Relaxed surfaces of Y3GaN2 (P63/mmc)

Miller indices refer to the conventional cell with roughly a = 3.5 Å, c = 20.6 Å. A slab's termination, or an adsorbate's site, needn't be the most stable one. Unless it was free, the lattice is the bulk crystal's, which may come from another functional.

A (10-10) slab (6 Ga, 12 N and 18 Y atoms), relaxed in r2SCAN with the first 26 atoms held:
36
Lattice="3.4914 0 0 0 20.5042 0 0 0 27.3945" pbc="T T F"
Y 1.746 0 10.674
Ga 1.746 5.126 10.674
Y 1.746 10.252 10.674
Y 0 2.746 11.681
Y 0 7.506 11.681
N 0 11.698 11.681
N 0 19.058 11.681
N 1.746 1.446 12.689
N 1.746 8.806 12.689
Y 1.746 12.998 12.689
Y 1.746 17.758 12.689
Y 0 0 13.697
Ga 0 5.126 13.697
Y 0 10.252 13.697
Ga 0 15.378 13.697
Y 1.746 2.746 14.705
Y 1.746 7.506 14.705
N 1.746 11.698 14.705
N 1.746 19.058 14.705
N 0 1.446 15.713
N 0 8.806 15.713
Y 0 12.998 15.713
Y 0 17.758 15.713
Y 1.746 0 16.721
Y 1.746 10.252 16.721
Ga 1.746 15.378 16.721
Ga 0 5.126 8.617
Y 1.746 2.684 8.723
Y 1.746 7.568 8.723
N 0 1.43 9.727
N 0 8.822 9.727
N 0 11.682 17.667
N 0 19.074 17.667
Y 1.746 12.936 18.671
Y 1.746 17.82 18.671
Ga 0 15.378 18.777

A (10-10) slab (6 Ga, 12 N and 18 Y atoms), relaxed in r2SCAN with the first 28 atoms held:
36
Lattice="3.4914 0 0 0 20.5042 0 0 0 27.3945" pbc="T T F"
Ga 0 5.126 7.367
Y 1.746 2.684 7.473
Y 1.746 7.568 7.473
N 0 1.43 8.477
N 0 8.822 8.477
Y 1.746 0 9.424
Ga 1.746 5.126 9.424
Y 1.746 10.252 9.424
Y 0 2.746 10.431
Y 0 7.506 10.431
N 0 11.698 10.431
N 0 19.058 10.431
N 1.746 1.446 11.439
N 1.746 8.806 11.439
Y 1.746 12.998 11.439
Y 1.746 17.758 11.439
Y 0 0 12.447
Ga 0 5.126 12.447
Y 0 10.252 12.447
Ga 0 15.378 12.447
Y 1.746 2.746 13.455
Y 1.746 7.506 13.455
N 1.746 11.698 13.455
N 1.746 19.058 13.455
N 0 1.446 14.463
N 0 8.806 14.463
Y 0 12.998 14.463
Y 0 17.758 14.463
Ga 1.746 15.378 15.329
Y 1.746 0.021 15.38
Y 1.746 10.231 15.38
N 0 11.684 16.391
N 0 19.072 16.391
Y 1.746 12.908 17.377
Ga 0 15.378 17.355
Y 1.746 17.848 17.377

A (10-10) slab with O added as an adsorbate (12 Ga, 24 N, 1 O and 36 Y atoms), relaxed in r2SCAN with the first 56 atoms held:
73
Lattice="6.9827 0 0 0 20.5042 0 0 0 27.3945" pbc="T T F"
Ga 0 5.126 7.367
Ga 3.491 5.126 7.367
Y 1.746 2.684 7.473
Y 5.237 2.684 7.473
Y 1.746 7.568 7.473
Y 5.237 7.568 7.473
N 0 1.43 8.477
N 3.491 1.43 8.477
N 0 8.822 8.477
N 3.491 8.822 8.477
Y 1.746 0 9.424
Y 5.237 0 9.424
Ga 1.746 5.126 9.424
Ga 5.237 5.126 9.424
Y 1.746 10.252 9.424
Y 5.237 10.252 9.424
Y 0 2.746 10.431
Y 3.491 2.746 10.431
Y 0 7.506 10.431
Y 3.491 7.506 10.431
N 0 11.698 10.431
N 3.491 11.698 10.431
N 0 19.058 10.431
N 3.491 19.058 10.431
N 1.746 1.446 11.439
N 5.237 1.446 11.439
N 1.746 8.806 11.439
N 5.237 8.806 11.439
Y 1.746 12.998 11.439
Y 5.237 12.998 11.439
Y 1.746 17.758 11.439
Y 5.237 17.758 11.439
Y 0 0 12.447
Y 3.491 0 12.447
Ga 0 5.126 12.447
Ga 3.491 5.126 12.447
Y 0 10.252 12.447
Y 3.491 10.252 12.447
Ga 0 15.378 12.447
Ga 3.491 15.378 12.447
Y 1.746 2.746 13.455
Y 5.237 2.746 13.455
Y 1.746 7.506 13.455
Y 5.237 7.506 13.455
N 1.746 11.698 13.455
N 5.237 11.698 13.455
N 1.746 19.058 13.455
N 5.237 19.058 13.455
N 0 1.446 14.463
N 3.491 1.446 14.463
N 0 8.806 14.463
N 3.491 8.806 14.463
Y 0 12.998 14.463
Y 3.491 12.998 14.463
Y 0 17.758 14.463
Y 3.491 17.758 14.463
Ga 5.25 15.377 14.186
Y 1.741 0.005 15.425
Y 5.25 0.013 15.402
Y 1.753 10.233 15.389
Y 5.234 10.198 15.354
Ga 1.763 15.392 15.461
N 3.51 19.109 16.262
N 3.515 11.645 16.443
N 0.013 11.666 16.415
N 6.976 19.149 16.36
Ga 4.262 15.292 16.508
Y 1.758 12.958 17.324
Ga 6.796 15.345 17.382
Y 5.308 12.679 17.496
Y 1.862 17.816 17.526
Y 5.07 18.024 17.675
O 3.408 17.887 18.87

A (10-10) slab with O added as an adsorbate (12 Ga, 24 N, 1 O and 36 Y atoms), relaxed in r2SCAN with the first 56 atoms held:
73
Lattice="6.9827 0 0 0 20.5042 0 0 0 27.3945" pbc="T T F"
Ga 0 5.126 7.367
Ga 3.491 5.126 7.367
Y 1.746 2.684 7.473
Y 5.237 2.684 7.473
Y 1.746 7.568 7.473
Y 5.237 7.568 7.473
N 0 1.43 8.477
N 3.491 1.43 8.477
N 0 8.822 8.477
N 3.491 8.822 8.477
Y 1.746 0 9.424
Y 5.237 0 9.424
Ga 1.746 5.126 9.424
Ga 5.237 5.126 9.424
Y 1.746 10.252 9.424
Y 5.237 10.252 9.424
Y 0 2.746 10.431
Y 3.491 2.746 10.431
Y 0 7.506 10.431
Y 3.491 7.506 10.431
N 0 11.698 10.431
N 3.491 11.698 10.431
N 0 19.058 10.431
N 3.491 19.058 10.431
N 1.746 1.446 11.439
N 5.237 1.446 11.439
N 1.746 8.806 11.439
N 5.237 8.806 11.439
Y 1.746 12.998 11.439
Y 5.237 12.998 11.439
Y 1.746 17.758 11.439
Y 5.237 17.758 11.439
Y 0 0 12.447
Y 3.491 0 12.447
Ga 0 5.126 12.447
Ga 3.491 5.126 12.447
Y 0 10.252 12.447
Y 3.491 10.252 12.447
Ga 0 15.378 12.447
Ga 3.491 15.378 12.447
Y 1.746 2.746 13.455
Y 5.237 2.746 13.455
Y 1.746 7.506 13.455
Y 5.237 7.506 13.455
N 1.746 11.698 13.455
N 5.237 11.698 13.455
N 1.746 19.058 13.455
N 5.237 19.058 13.455
N 0 1.446 14.463
N 3.491 1.446 14.463
N 0 8.806 14.463
N 3.491 8.806 14.463
Y 0 12.998 14.463
Y 3.491 12.998 14.463
Y 0 17.758 14.463
Y 3.491 17.758 14.463
Y 1.747 0.029 15.376
Y 5.235 0.029 15.376
Y 1.755 10.239 15.404
Y 5.228 10.239 15.404
Ga 1.557 15.383 15.642
Ga 5.426 15.383 15.642
N 0 11.689 16.337
N 3.491 11.63 16.359
N 0 19.055 16.398
N 3.491 19.101 16.403
Y 1.756 17.889 17.408
Y 5.227 17.889 17.408
Y 1.682 12.927 17.465
Y 5.301 12.927 17.465
Ga 3.491 15.409 17.541
Ga 0 15.561 18.168
O 0 13.695 18.626

A (10-10) slab (12 Ga, 24 N and 36 Y atoms), relaxed in r2SCAN with the first 56 atoms held:
72
Lattice="6.9827 0 0 0 20.5042 0 0 0 27.3945" pbc="T T F"
Ga 0 5.126 7.367
Ga 3.491 5.126 7.367
Y 1.746 2.684 7.473
Y 5.237 2.684 7.473
Y 1.746 7.568 7.473
Y 5.237 7.568 7.473
N 0 1.43 8.477
N 3.491 1.43 8.477
N 0 8.822 8.477
N 3.491 8.822 8.477
Y 1.746 0 9.424
Y 5.237 0 9.424
Ga 1.746 5.126 9.424
Ga 5.237 5.126 9.424
Y 1.746 10.252 9.424
Y 5.237 10.252 9.424
Y 0 2.746 10.431
Y 3.491 2.746 10.431
Y 0 7.506 10.431
Y 3.491 7.506 10.431
N 0 11.698 10.431
N 3.491 11.698 10.431
N 0 19.058 10.431
N 3.491 19.058 10.431
N 1.746 1.446 11.439
N 5.237 1.446 11.439
N 1.746 8.806 11.439
N 5.237 8.806 11.439
Y 1.746 12.998 11.439
Y 5.237 12.998 11.439
Y 1.746 17.758 11.439
Y 5.237 17.758 11.439
Y 0 0 12.447
Y 3.491 0 12.447
Ga 0 5.126 12.447
Ga 3.491 5.126 12.447
Y 0 10.252 12.447
Y 3.491 10.252 12.447
Ga 0 15.378 12.447
Ga 3.491 15.378 12.447
Y 1.746 2.746 13.455
Y 5.237 2.746 13.455
Y 1.746 7.506 13.455
Y 5.237 7.506 13.455
N 1.746 11.698 13.455
N 5.237 11.698 13.455
N 1.746 19.058 13.455
N 5.237 19.058 13.455
N 0 1.446 14.463
N 3.491 1.446 14.463
N 0 8.806 14.463
N 3.491 8.806 14.463
Y 0 12.998 14.463
Y 3.491 12.998 14.463
Y 0 17.758 14.463
Y 3.491 17.758 14.463
Y 1.746 0.021 15.381
Y 5.237 0.021 15.381
Y 1.746 10.231 15.381
Y 5.237 10.231 15.381
Ga 1.75 15.378 15.419
Ga 5.232 15.378 15.419
N 0 11.683 16.39
N 3.491 11.683 16.39
N 0 19.074 16.39
N 3.491 19.073 16.39
Y 1.746 12.906 17.389
Y 5.236 12.906 17.389
Y 1.747 17.85 17.389
Y 5.236 17.85 17.389
Ga 0 15.378 17.463
Ga 3.491 15.378 17.474

A (10-10) slab (6 Ga, 12 N and 18 Y atoms), relaxed in RPBE with the first 26 atoms held:
36
Lattice="3.5206 0 0 0 20.8441 0 0 0 27.4956" pbc="T T F"
Y 1.76 0 10.699
Ga 1.76 5.211 10.699
Y 1.76 10.422 10.699
Y 0 2.764 11.715
Y 0 7.658 11.715
N 0 11.889 11.715
N 0 19.377 11.715
N 1.76 1.467 12.732
N 1.76 8.955 12.732
Y 1.76 13.186 12.732
Y 1.76 18.08 12.732
Y 0 0 13.748
Ga 0 5.211 13.748
Y 0 10.422 13.748
Ga 0 15.633 13.748
Y 1.76 2.764 14.764
Y 1.76 7.658 14.764
N 1.76 11.889 14.764
N 1.76 19.377 14.764
N 0 1.467 15.78
N 0 8.955 15.78
Y 0 13.186 15.78
Y 0 18.08 15.78
Y 1.76 0 16.797
Y 1.76 10.422 16.797
Ga 1.76 15.633 16.797
Ga 0 5.211 8.521
Y 1.76 2.704 8.735
Y 1.76 7.718 8.735
N 0 1.45 9.721
N 0 8.972 9.721
N 0 11.872 17.774
N 0 19.394 17.774
Y 1.76 13.126 18.761
Y 1.76 18.14 18.761
Ga 0 15.633 18.975

A (10-10) slab (6 Ga, 12 N and 18 Y atoms), relaxed in RPBE with the first 28 atoms held:
36
Lattice="3.5206 0 0 0 20.8441 0 0 0 27.4956" pbc="T T F"
Ga 0 5.211 7.271
Y 1.76 2.704 7.485
Y 1.76 7.718 7.485
N 0 1.45 8.471
N 0 8.972 8.471
Y 1.76 0 9.449
Ga 1.76 5.211 9.449
Y 1.76 10.422 9.449
Y 0 2.764 10.465
Y 0 7.658 10.465
N 0 11.889 10.465
N 0 19.377 10.465
N 1.76 1.467 11.482
N 1.76 8.955 11.482
Y 1.76 13.186 11.482
Y 1.76 18.08 11.482
Y 0 0 12.498
Ga 0 5.211 12.498
Y 0 10.422 12.498
Ga 0 15.633 12.498
Y 1.76 2.764 13.514
Y 1.76 7.658 13.514
N 1.76 11.889 13.514
N 1.76 19.377 13.514
N 0 1.467 14.53
N 0 8.955 14.53
Y 0 13.186 14.53
Y 0 18.08 14.53
Ga 1.76 15.633 15.317
Y 1.76 0.017 15.436
Y 1.76 10.405 15.436
N 0 11.877 16.498
N 0 19.389 16.498
Ga 0 15.633 17.446
Y 1.76 13.094 17.461
Y 1.76 18.172 17.461

A (10-10) slab with H added as an adsorbate (12 Ga, 1 H, 24 N and 36 Y atoms), relaxed in RPBE with the first 56 atoms held:
73
Lattice="7.0412 0 0 0 20.8441 0 0 0 27.4956" pbc="T T F"
Ga 0 5.211 7.271
Ga 3.521 5.211 7.271
Y 1.76 2.704 7.485
Y 5.281 2.704 7.485
Y 1.76 7.718 7.485
Y 5.281 7.718 7.485
N 0 1.45 8.471
N 3.521 1.45 8.471
N 0 8.972 8.471
N 3.521 8.972 8.471
Y 1.76 0 9.449
Y 5.281 0 9.449
Ga 1.76 5.211 9.449
Ga 5.281 5.211 9.449
Y 1.76 10.422 9.449
Y 5.281 10.422 9.449
Y 0 2.764 10.465
Y 3.521 2.764 10.465
Y 0 7.658 10.465
Y 3.521 7.658 10.465
N 0 11.889 10.465
N 3.521 11.889 10.465
N 0 19.377 10.465
N 3.521 19.377 10.465
N 1.76 1.467 11.482
N 5.281 1.467 11.482
N 1.76 8.955 11.482
N 5.281 8.955 11.482
Y 1.76 13.186 11.482
Y 5.281 13.186 11.482
Y 1.76 18.08 11.482
Y 5.281 18.08 11.482
Y 0 0 12.498
Y 3.521 0 12.498
Ga 0 5.211 12.498
Ga 3.521 5.211 12.498
Y 0 10.422 12.498
Y 3.521 10.422 12.498
Ga 0 15.633 12.498
Ga 3.521 15.633 12.498
Y 1.76 2.764 13.514
Y 5.281 2.764 13.514
Y 1.76 7.658 13.514
Y 5.281 7.658 13.514
N 1.76 11.889 13.514
N 5.281 11.889 13.514
N 1.76 19.377 13.514
N 5.281 19.377 13.514
N 0 1.467 14.53
N 3.521 1.467 14.53
N 0 8.955 14.53
N 3.521 8.955 14.53
Y 0 13.186 14.53
Y 3.521 13.186 14.53
Y 0 18.08 14.53
Y 3.521 18.08 14.53
Ga 1.784 15.635 14.575
Ga 5.257 15.64 15.225
Y 1.766 0.024 15.435
Y 1.759 10.382 15.419
Y 5.277 0.004 15.457
Y 5.283 10.415 15.452
N 0.005 19.425 16.409
N 3.527 11.868 16.508
N 7.039 11.859 16.52
N 3.517 19.422 16.53
Ga 0.356 15.615 16.909
Ga 3.247 15.637 17.108
Y 5.282 13.182 17.396
Y 1.779 12.954 17.517
Y 5.355 18.108 17.469
Y 1.649 18.296 17.582
H 6.95 18.328 19.021

A (10-10) slab with H added as an adsorbate (12 Ga, 1 H, 24 N and 36 Y atoms), relaxed in RPBE with the first 56 atoms held:
73
Lattice="7.0412 0 0 0 20.8441 0 0 0 27.4956" pbc="T T F"
Ga 0 5.211 7.271
Ga 3.521 5.211 7.271
Y 1.76 2.704 7.485
Y 5.281 2.704 7.485
Y 1.76 7.718 7.485
Y 5.281 7.718 7.485
N 0 1.45 8.471
N 3.521 1.45 8.471
N 0 8.972 8.471
N 3.521 8.972 8.471
Y 1.76 0 9.449
Y 5.281 0 9.449
Ga 1.76 5.211 9.449
Ga 5.281 5.211 9.449
Y 1.76 10.422 9.449
Y 5.281 10.422 9.449
Y 0 2.764 10.465
Y 3.521 2.764 10.465
Y 0 7.658 10.465
Y 3.521 7.658 10.465
N 0 11.889 10.465
N 3.521 11.889 10.465
N 0 19.377 10.465
N 3.521 19.377 10.465
N 1.76 1.467 11.482
N 5.281 1.467 11.482
N 1.76 8.955 11.482
N 5.281 8.955 11.482
Y 1.76 13.186 11.482
Y 5.281 13.186 11.482
Y 1.76 18.08 11.482
Y 5.281 18.08 11.482
Y 0 0 12.498
Y 3.521 0 12.498
Ga 0 5.211 12.498
Ga 3.521 5.211 12.498
Y 0 10.422 12.498
Y 3.521 10.422 12.498
Ga 0 15.633 12.498
Ga 3.521 15.633 12.498
Y 1.76 2.764 13.514
Y 5.281 2.764 13.514
Y 1.76 7.658 13.514
Y 5.281 7.658 13.514
N 1.76 11.889 13.514
N 5.281 11.889 13.514
N 1.76 19.377 13.514
N 5.281 19.377 13.514
N 0 1.467 14.53
N 3.521 1.467 14.53
N 0 8.955 14.53
N 3.521 8.955 14.53
Y 0 13.186 14.53
Y 3.521 13.186 14.53
Y 0 18.08 14.53
Y 3.521 18.08 14.53
Y 1.762 0.023 15.433
Y 5.279 0.023 15.433
Y 1.765 10.408 15.445
Y 5.276 10.408 15.445
Ga 1.678 15.622 15.624
Ga 5.363 15.622 15.624
N 0 11.896 16.479
N 3.521 11.855 16.502
N 0 19.371 16.501
N 3.521 19.407 16.499
Y 1.757 13.101 17.482
Y 5.284 13.101 17.482
Y 1.772 18.203 17.496
Y 5.27 18.203 17.496
Ga 3.521 15.647 17.8
Ga 0 15.768 17.94
H 0 14.057 18.702

A (10-10) slab with H added as an adsorbate (12 Ga, 1 H, 24 N and 36 Y atoms), relaxed in RPBE with the first 56 atoms held:
73
Lattice="7.0412 0 0 0 20.8441 0 0 0 27.4956" pbc="T T F"
Ga 0 5.211 7.271
Ga 3.521 5.211 7.271
Y 1.76 2.704 7.485
Y 5.281 2.704 7.485
Y 1.76 7.718 7.485
Y 5.281 7.718 7.485
N 0 1.45 8.471
N 3.521 1.45 8.471
N 0 8.972 8.471
N 3.521 8.972 8.471
Y 1.76 0 9.449
Y 5.281 0 9.449
Ga 1.76 5.211 9.449
Ga 5.281 5.211 9.449
Y 1.76 10.422 9.449
Y 5.281 10.422 9.449
Y 0 2.764 10.465
Y 3.521 2.764 10.465
Y 0 7.658 10.465
Y 3.521 7.658 10.465
N 0 11.889 10.465
N 3.521 11.889 10.465
N 0 19.377 10.465
N 3.521 19.377 10.465
N 1.76 1.467 11.482
N 5.281 1.467 11.482
N 1.76 8.955 11.482
N 5.281 8.955 11.482
Y 1.76 13.186 11.482
Y 5.281 13.186 11.482
Y 1.76 18.08 11.482
Y 5.281 18.08 11.482
Y 0 0 12.498
Y 3.521 0 12.498
Ga 0 5.211 12.498
Ga 3.521 5.211 12.498
Y 0 10.422 12.498
Y 3.521 10.422 12.498
Ga 0 15.633 12.498
Ga 3.521 15.633 12.498
Y 1.76 2.764 13.514
Y 5.281 2.764 13.514
Y 1.76 7.658 13.514
Y 5.281 7.658 13.514
N 1.76 11.889 13.514
N 5.281 11.889 13.514
N 1.76 19.377 13.514
N 5.281 19.377 13.514
N 0 1.467 14.53
N 3.521 1.467 14.53
N 0 8.955 14.53
N 3.521 8.955 14.53
Y 0 13.186 14.53
Y 3.521 13.186 14.53
Y 0 18.08 14.53
Y 3.521 18.08 14.53
Ga 5.281 15.637 14.563
Ga 1.76 15.629 15.178
Y 1.76 0.019 15.447
Y 5.281 0.035 15.424
Y 5.281 10.385 15.418
Y 1.76 10.415 15.451
N 0.003 11.873 16.518
N 3.517 11.873 16.518
N 3.55 19.412 16.493
N 7.011 19.412 16.493
Ga 3.826 15.645 16.985
Ga 6.736 15.645 16.985
Y 1.76 13.185 17.391
Y 5.281 12.965 17.514
Y 1.76 18.148 17.482
Y 5.281 18.331 17.548
H 1.76 18.579 19.512

A (10-10) slab with OH added as an adsorbate (12 Ga, 1 H, 24 N, 1 O and 36 Y atoms), relaxed in RPBE with the first 56 atoms held:
74
Lattice="7.0412 0 0 0 20.8441 0 0 0 27.4956" pbc="T T F"
Ga 0 5.211 7.271
Ga 3.521 5.211 7.271
Y 1.76 2.704 7.485
Y 5.281 2.704 7.485
Y 1.76 7.718 7.485
Y 5.281 7.718 7.485
N 0 1.45 8.471
N 3.521 1.45 8.471
N 0 8.972 8.471
N 3.521 8.972 8.471
Y 1.76 0 9.449
Y 5.281 0 9.449
Ga 1.76 5.211 9.449
Ga 5.281 5.211 9.449
Y 1.76 10.422 9.449
Y 5.281 10.422 9.449
Y 0 2.764 10.465
Y 3.521 2.764 10.465
Y 0 7.658 10.465
Y 3.521 7.658 10.465
N 0 11.889 10.465
N 3.521 11.889 10.465
N 0 19.377 10.465
N 3.521 19.377 10.465
N 1.76 1.467 11.482
N 5.281 1.467 11.482
N 1.76 8.955 11.482
N 5.281 8.955 11.482
Y 1.76 13.186 11.482
Y 5.281 13.186 11.482
Y 1.76 18.08 11.482
Y 5.281 18.08 11.482
Y 0 0 12.498
Y 3.521 0 12.498
Ga 0 5.211 12.498
Ga 3.521 5.211 12.498
Y 0 10.422 12.498
Y 3.521 10.422 12.498
Ga 0 15.633 12.498
Ga 3.521 15.633 12.498
Y 1.76 2.764 13.514
Y 5.281 2.764 13.514
Y 1.76 7.658 13.514
Y 5.281 7.658 13.514
N 1.76 11.889 13.514
N 5.281 11.889 13.514
N 1.76 19.377 13.514
N 5.281 19.377 13.514
N 0 1.467 14.53
N 3.521 1.467 14.53
N 0 8.955 14.53
N 3.521 8.955 14.53
Y 0 13.186 14.53
Y 3.521 13.186 14.53
Y 0 18.08 14.53
Y 3.521 18.08 14.53
Ga 5.251 15.636 14.535
Ga 1.791 15.645 15.231
Y 5.272 0.024 15.436
Y 5.283 10.383 15.419
Y 1.767 0.005 15.458
Y 1.758 10.415 15.452
N 7.036 19.418 16.409
N 0 11.862 16.516
N 3.513 11.873 16.513
N 3.527 19.428 16.521
Ga 6.647 15.608 16.849
Ga 3.776 15.645 17.16
Y 1.754 13.179 17.405
Y 5.26 12.953 17.523
Y 1.686 18.125 17.498
Y 5.402 18.313 17.612
O 0.092 18.355 19.169
H 0.094 17.755 19.932

A (10-10) slab with OH added as an adsorbate (12 Ga, 1 H, 24 N, 1 O and 36 Y atoms), relaxed in RPBE with the first 56 atoms held:
74
Lattice="7.0412 0 0 0 20.8441 0 0 0 27.4956" pbc="T T F"
Ga 0 5.211 7.271
Ga 3.521 5.211 7.271
Y 1.76 2.704 7.485
Y 5.281 2.704 7.485
Y 1.76 7.718 7.485
Y 5.281 7.718 7.485
N 0 1.45 8.471
N 3.521 1.45 8.471
N 0 8.972 8.471
N 3.521 8.972 8.471
Y 1.76 0 9.449
Y 5.281 0 9.449
Ga 1.76 5.211 9.449
Ga 5.281 5.211 9.449
Y 1.76 10.422 9.449
Y 5.281 10.422 9.449
Y 0 2.764 10.465
Y 3.521 2.764 10.465
Y 0 7.658 10.465
Y 3.521 7.658 10.465
N 0 11.889 10.465
N 3.521 11.889 10.465
N 0 19.377 10.465
N 3.521 19.377 10.465
N 1.76 1.467 11.482
N 5.281 1.467 11.482
N 1.76 8.955 11.482
N 5.281 8.955 11.482
Y 1.76 13.186 11.482
Y 5.281 13.186 11.482
Y 1.76 18.08 11.482
Y 5.281 18.08 11.482
Y 0 0 12.498
Y 3.521 0 12.498
Ga 0 5.211 12.498
Ga 3.521 5.211 12.498
Y 0 10.422 12.498
Y 3.521 10.422 12.498
Ga 0 15.633 12.498
Ga 3.521 15.633 12.498
Y 1.76 2.764 13.514
Y 5.281 2.764 13.514
Y 1.76 7.658 13.514
Y 5.281 7.658 13.514
N 1.76 11.889 13.514
N 5.281 11.889 13.514
N 1.76 19.377 13.514
N 5.281 19.377 13.514
N 0 1.467 14.53
N 3.521 1.467 14.53
N 0 8.955 14.53
N 3.521 8.955 14.53
Y 0 13.186 14.53
Y 3.521 13.186 14.53
Y 0 18.08 14.53
Y 3.521 18.08 14.53
Ga 1.76 15.633 14.597
Ga 5.281 15.646 15.204
Y 1.76 0.036 15.428
Y 1.76 10.384 15.42
Y 5.281 0.008 15.45
Y 5.281 10.415 15.452
N 3.523 11.865 16.512
N 7.039 11.865 16.512
N 3.562 19.404 16.477
N 6.999 19.404 16.477
Ga 0.295 15.625 17.005
Ga 3.225 15.625 17.005
Y 5.281 13.177 17.402
Y 5.281 18.129 17.405
Y 1.76 12.96 17.515
Y 1.76 18.334 17.65
O 1.76 18.821 19.656
H 1.76 19.045 20.592

A (10-10) slab (12 Ga, 24 N and 36 Y atoms), relaxed in RPBE with the first 56 atoms held:
72
Lattice="7.0412 0 0 0 20.8441 0 0 0 27.4956" pbc="T T F"
Ga 0 5.211 7.271
Ga 3.521 5.211 7.271
Y 1.76 2.704 7.485
Y 5.281 2.704 7.485
Y 1.76 7.718 7.485
Y 5.281 7.718 7.485
N 0 1.45 8.471
N 3.521 1.45 8.471
N 0 8.972 8.471
N 3.521 8.972 8.471
Y 1.76 0 9.449
Y 5.281 0 9.449
Ga 1.76 5.211 9.449
Ga 5.281 5.211 9.449
Y 1.76 10.422 9.449
Y 5.281 10.422 9.449
Y 0 2.764 10.465
Y 3.521 2.764 10.465
Y 0 7.658 10.465
Y 3.521 7.658 10.465
N 0 11.889 10.465
N 3.521 11.889 10.465
N 0 19.377 10.465
N 3.521 19.377 10.465
N 1.76 1.467 11.482
N 5.281 1.467 11.482
N 1.76 8.955 11.482
N 5.281 8.955 11.482
Y 1.76 13.186 11.482
Y 5.281 13.186 11.482
Y 1.76 18.08 11.482
Y 5.281 18.08 11.482
Y 0 0 12.498
Y 3.521 0 12.498
Ga 0 5.211 12.498
Ga 3.521 5.211 12.498
Y 0 10.422 12.498
Y 3.521 10.422 12.498
Ga 0 15.633 12.498
Ga 3.521 15.633 12.498
Y 1.76 2.764 13.514
Y 5.281 2.764 13.514
Y 1.76 7.658 13.514
Y 5.281 7.658 13.514
N 1.76 11.889 13.514
N 5.281 11.889 13.514
N 1.76 19.377 13.514
N 5.281 19.377 13.514
N 0 1.467 14.53
N 3.521 1.467 14.53
N 0 8.955 14.53
N 3.521 8.955 14.53
Y 0 13.186 14.53
Y 3.521 13.186 14.53
Y 0 18.08 14.53
Y 3.521 18.08 14.53
Y 1.76 0.017 15.437
Y 5.28 0.015 15.437
Y 1.76 10.405 15.437
Y 5.281 10.407 15.437
Ga 1.758 15.633 15.395
Ga 5.282 15.633 15.389
N 0 11.878 16.498
N 3.52 11.878 16.498
N 0 19.387 16.498
N 3.52 19.388 16.498
Y 1.76 13.089 17.47
Y 5.281 13.095 17.466
Ga 0.008 15.633 17.54
Ga 3.511 15.633 17.531
Y 1.761 18.177 17.47
Y 5.281 18.171 17.466

A (10-10) slab (6 Ga, 12 N and 18 Y atoms), relaxed in r2SCAN with the first 20 atoms held:
36
Lattice="3.4914 0 0 0 20.5042 0 0 0 27.3945" pbc="T T F"
Y 0 2.746 11.681
Y 0 7.506 11.681
N 0 11.698 11.681
N 0 19.058 11.681
N 1.746 1.446 12.689
N 1.746 8.806 12.689
Y 1.746 12.998 12.689
Y 1.746 17.758 12.689
Y 0 0 13.697
Ga 0 5.126 13.697
Y 0 10.252 13.697
Ga 0 15.378 13.697
Y 1.746 2.746 14.705
Y 1.746 7.506 14.705
N 1.746 11.698 14.705
N 1.746 19.058 14.705
N 0 1.446 15.713
N 0 8.806 15.713
Y 0 12.998 15.713
Y 0 17.758 15.713
Y 1.746 2.651 8.766
Ga 0 5.126 8.802
Y 1.746 7.601 8.766
N 0 1.432 9.749
N 0 8.82 9.749
Ga 1.746 5.126 10.823
Y 1.746 10.274 10.769
Y 1.746 20.482 10.769
Y 1.746 0.022 16.625
Y 1.746 10.23 16.625
Ga 1.746 15.378 16.571
N 0 11.684 17.645
N 0 19.073 17.645
Y 1.746 12.903 18.628
Ga 0 15.378 18.593
Y 1.746 17.853 18.628

A (10-10) slab (6 Ga, 12 N and 18 Y atoms), relaxed in r2SCAN with the first 20 atoms held:
36
Lattice="3.4914 0 0 0 20.5042 0 0 0 27.3945" pbc="T T F"
Y 1.746 2.651 7.516
Y 1.746 7.601 7.516
Ga 0 5.126 7.552
N 0 1.432 8.499
N 0 8.82 8.499
Y 1.746 10.274 9.519
Y 1.746 20.482 9.519
Ga 1.746 5.126 9.573
Y 0 2.746 10.431
Y 0 7.506 10.431
N 0 11.698 10.431
N 0 19.058 10.431
N 1.746 1.446 11.439
N 1.746 8.806 11.439
Y 1.746 12.998 11.439
Y 1.746 17.758 11.439
Y 0 0 12.447
Ga 0 5.126 12.447
Y 0 10.252 12.447
Ga 0 15.378 12.447
Y 1.746 2.7 13.527
Y 1.746 7.552 13.527
N 1.746 11.731 13.459
N 1.746 19.025 13.459
N 0 1.348 14.364
N 0 8.904 14.364
Y 0 13.119 14.484
Y 0 17.638 14.484
Y 1.746 10.345 15.348
Y 1.746 20.411 15.348
Ga 1.746 15.378 15.649
N 0 11.726 16.383
N 0 19.03 16.383
Y 1.746 12.913 17.448
Y 1.746 17.843 17.448
Ga 0 15.378 17.723
